Relaxed structures from a DFT study of a free-standing (100) film of 6 cation layers cut from polar orthorhombic (Pca21) HfO2; polar axis c, with 1 NH3 taken up on each face per 25 Å² cell

They can include metastable forms, forms that only their symmetry keeps from distorting, and reference structures, such as a clean host or a free molecule. Many lattices were held, and may come from another functional. Learned potentials proposed many of the starting structures, and made any amorphous part.

A film (6 H, 12 Hf, 2 N and 24 O atoms), relaxed in r2SCAN+rVV10:
44
Lattice="5.0147 0 0 0 5.0381 0 0 0 32.9" pbc="T T F"
H 1.783 4.276 6.983
H 2.014 0.73 7.699
H 3.234 4.634 7.694
N 2.224 4.768 7.752
O 2.368 2.311 8.837
O 4.864 0.085 9.008
Hf 1.317 3.8 9.697
Hf 3.688 1.317 10.023
O 4.773 2.916 10.585
O 2.332 5.032 10.934
O 2.378 2.534 11.418
O 4.716 0.471 11.772
Hf 3.704 3.783 12.349
Hf 1.327 1.274 12.662
O 0.321 3.02 13.238
O 2.681 5.034 13.658
O 2.687 2.52 13.979
O 0.332 0.519 14.417
Hf 1.34 3.778 14.975
Hf 3.687 1.264 15.301
O 4.688 3.045 15.855
O 2.332 0.003 16.314
O 2.332 2.522 16.587
O 4.689 0.526 17.046
Hf 3.688 3.783 17.601
Hf 1.34 1.26 17.926
O 0.333 3.04 18.485
O 2.689 0.003 18.922
O 2.682 2.517 19.243
O 0.323 0.503 19.664
Hf 1.329 3.795 20.239
Hf 3.706 1.267 20.552
O 4.717 2.994 21.129
O 2.379 0.019 21.484
O 2.334 2.517 21.966
O 4.775 0.401 22.317
Hf 3.691 3.839 22.879
Hf 1.32 1.284 23.204
O 4.868 2.609 23.893
O 2.371 4.834 24.064
N 2.229 2.253 25.148
H 3.24 2.119 25.205
H 2.019 3.253 25.201
H 1.789 1.76 25.917

A film (6 H, 12 Hf, 2 N and 24 O atoms), relaxed in r2SCAN+rVV10:
44
Lattice="5.0147 0 0 0 5.0381 0 0 0 32.2" pbc="T T F"
H 2.479 0.346 6.988
H 3.496 4.184 7.405
N 2.82 4.842 7.771
H 0.995 1.189 8.175
O 2.175 2.27 8.175
O 0.301 0.498 8.383
Hf 1.399 3.815 9.116
Hf 3.579 1.287 9.28
O 4.592 3.11 9.662
O 2.314 0.047 10.442
O 2.351 2.568 10.698
O 4.698 0.565 11.065
Hf 3.72 3.821 11.63
Hf 1.357 1.262 11.995
O 0.366 3.082 12.478
O 2.737 5.028 13.025
O 2.71 2.514 13.261
O 0.37 0.546 13.727
Hf 1.366 3.775 14.268
Hf 3.695 1.253 14.607
O 4.698 3.057 15.132
O 2.333 5.031 15.634
O 2.348 2.511 15.876
O 4.695 0.529 16.349
Hf 3.706 3.773 16.895
Hf 1.36 1.245 17.226
O 0.355 3.033 17.773
O 2.712 5.026 18.227
O 2.701 2.501 18.536
O 0.344 0.491 18.961
Hf 1.348 3.779 19.533
Hf 3.722 1.248 19.849
O 4.736 2.976 20.42
O 2.396 5.036 20.783
O 2.356 2.495 21.262
O 4.792 0.382 21.613
Hf 3.712 3.816 22.174
Hf 1.343 1.259 22.5
O 4.892 2.587 23.187
O 2.39 4.807 23.36
N 2.253 2.224 24.444
H 3.264 2.094 24.498
H 2.04 3.223 24.5
H 1.817 1.727 25.212

A film (6 H, 12 Hf, 2 N and 24 O atoms), relaxed in r2SCAN+rVV10:
44
Lattice="5.0147 0 0 0 5.0381 0 0 0 32.4" pbc="T T F"
H 2.447 0.402 7.025
H 3.464 4.239 7.441
N 2.789 4.896 7.808
H 0.964 1.244 8.212
O 2.144 2.325 8.213
O 0.27 0.553 8.418
Hf 1.368 3.871 9.153
Hf 3.548 1.341 9.316
O 4.561 3.164 9.698
O 2.284 0.102 10.479
O 2.321 2.623 10.737
O 4.668 0.617 11.1
Hf 3.689 3.877 11.667
Hf 1.326 1.316 12.031
O 0.333 3.134 12.514
O 2.705 0.044 13.061
O 2.673 2.567 13.304
O 0.337 0.597 13.76
Hf 1.331 3.83 14.307
Hf 3.664 1.306 14.643
O 4.667 3.105 15.164
O 2.302 0.045 15.671
O 2.326 2.563 15.93
O 4.669 0.569 16.374
Hf 3.678 3.829 16.933
Hf 1.329 1.292 17.265
O 0.316 3.066 17.788
O 2.676 0.029 18.268
O 2.646 2.528 18.64
O 0.293 0.509 18.965
Hf 1.278 3.835 19.55
Hf 3.668 1.231 19.933
O 4.779 2.909 20.46
O 2.428 4.901 20.861
O 2.509 2.33 21.5
O 4.871 0.311 21.557
Hf 3.816 3.735 22.242
Hf 1.336 1.079 22.608
O 0.208 2.711 23.215
O 2.745 4.934 23.469
H 4.316 0.399 24.545
N 0.324 0.329 24.593
H 0.579 4.39 24.722
H 0.666 0.875 25.375
